Relaxed crystal structures

Ga3Al5Sb8 (P-4), relaxed in r2SCAN+rVV10:
{"group": "P-4", "cell": {"a": 6.147, "c": 12.243}, "sites": [["Al", "1a", 0, 0, 0], ["Al", "1b", 0, 0, 0.5], ["Al", "1c", 0.5, 0.5, 0], ["Ga", "1d", 0.5, 0.5, 0.5], ["Ga", "2g", 0, 0.5, 0.2506], ["Al", "2g", 0, 0.5, 0.7496], ["Sb", "4h", 0.2485, 0.251, 0.1256], ["Sb", "4h", 0.748, 0.7502, 0.6247]]}

Cu2GaBTe4 (I-42m), relaxed in r2SCAN+rVV10:
{"group": "I-42m", "cell": {"a": 5.774, "c": 11.548}, "sites": [["Ga", "2a", 0, 0, 0], ["B", "2b", 0, 0, 0.5], ["Cu", "4d", 0, 0.5, 0.25], ["Te", "8i", 0.2773, 0.2773, 0.1234]]}

GaB4As5 (I-4), relaxed in r2SCAN+rVV10:
{"group": "I-4", "cell": {"a": 7.811, "c": 4.959}, "sites": [["Ga", "2a", 0, 0, 0], ["B", "8g", 0.1932, 0.4002, 0.0022], ["As", "8g", 0.1102, 0.2178, 0.2809], ["As", "2d", 0, 0.5, 0.75]]}

GaB3As4 (I-42m), relaxed in r2SCAN+rVV10:
{"group": "I-42m", "cell": {"a": 5.006, "c": 9.949}, "sites": [["Ga", "2a", 0, 0, 0], ["B", "2b", 0, 0, 0.5], ["B", "4d", 0, 0.5, 0.25], ["As", "8i", 0.2737, 0.2737, 0.1331]]}

GaB4As5 (I-4), relaxed in r2SCAN:
{"group": "I-4", "cell": {"a": 7.829, "c": 4.97}, "sites": [["Ga", "2a", 0, 0, 0], ["B", "8g", 0.1933, 0.4003, 0.0024], ["As", "8g", 0.1102, 0.2178, 0.2807], ["As", "2d", 0, 0.5, 0.75]]}

GaB4As5 (I-4m2), relaxed in r2SCAN+rVV10:
{"group": "I-4m2", "cell": {"a": 3.476, "c": 25.125}, "sites": [["Ga", "2a", 0, 0, 0], ["B", "4e", 0, 0, 0.6093], ["B", "4e", 0, 0, 0.2031], ["As", "4f", 0, 0.5, 0.063], ["As", "4f", 0, 0.5, 0.8437], ["As", "2c", 0, 0.5, 0.25]]}

GaB4As5 (C2), relaxed in r2SCAN+rVV10:
{"group": "C2", "cell": {"a": 10.978, "b": 4.941, "c": 11.161, "beta": 89.58}, "sites": [["Ga", "4c", 0.1492, 0, 0.0519], ["B", "4c", 0.9534, 0.4977, 0.1658], ["B", "4c", 0.2522, 0.5041, 0.268], ["B", "4c", 0.0512, 0.007, 0.3577], ["B", "4c", 0.3519, 0.0067, 0.4511], ["As", "2a", 0, 0.6799, 0], ["As", "4c", 0.312, 0.7423, 0.1281], ["As", "4c", 0.1006, 0.2732, 0.2209], ["As", "4c", 0.4025, 0.259, 0.3074], ["As", "4c", 0.2008, 0.7613, 0.4072], ["As", "2b", 0, 0.2566, 0.5]]}
